Relaxed crystal structures

Bi2CrS4Cl (C2/m), relaxed in r2SCAN+rVV10:
{"group": "C2/m", "cell": {"a": 11.938, "b": 3.772, "c": 8.663, "beta": 115.98}, "sites": [["Bi", "4i", 0.2045, 0, 0.7324], ["Cr", "2a", 0, 0, 0], ["S", "4i", 0.1521, 0, 0.3003], ["S", "4i", 0.3875, 0, 0.0526], ["Cl", "2d", 0, 0.5, 0.5]]}

Cr2S3 (C2/m), relaxed in r2SCAN+rVV10:
{"group": "C2/m", "cell": {"a": 5.961, "b": 10.253, "c": 5.999, "beta": 108.68}, "sites": [["Cr", "2b", 0, 0.5, 0], ["Cr", "2c", 0, 0, 0.5], ["Cr", "4h", 0, 0.6702, 0.5], ["S", "4i", 0.2716, 0, 0.2699], ["S", "8j", 0.2475, 0.3399, 0.2573]]}

CrSBr (P42/mmc), relaxed in r2SCAN+rVV10:
{"group": "P4_2/mmc", "cell": {"a": 7.285, "c": 4.803}, "sites": [["Cr", "4j", 0.2483, 0, 0], ["S", "4l", 0.2159, 0, 0.5], ["Br", "4k", 0.2358, 0.5, 0.5]]}

InCrS3 (R3c), relaxed in r2SCAN+rVV10:
{"group": "R3c", "cell": {"a": 6.303, "c": 16.741}, "sites": [["In", "6a", 0, 0, 0.354], ["Cr", "6a", 0, 0, 0.1475], ["S", "18b", 0.2846, 0.966, 0.2406]]}

CrS2 (C2/m), relaxed in r2SCAN+rVV10:
{"group": "C2/m", "cell": {"a": 12.81, "b": 3.484, "c": 4.788, "beta": 97.9}, "sites": [["Cr", "4i", 0.6702, 0, 0.22], ["S", "4i", 0.3014, 0, 0.2683], ["S", "4i", 0.0405, 0, 0.2032]]}
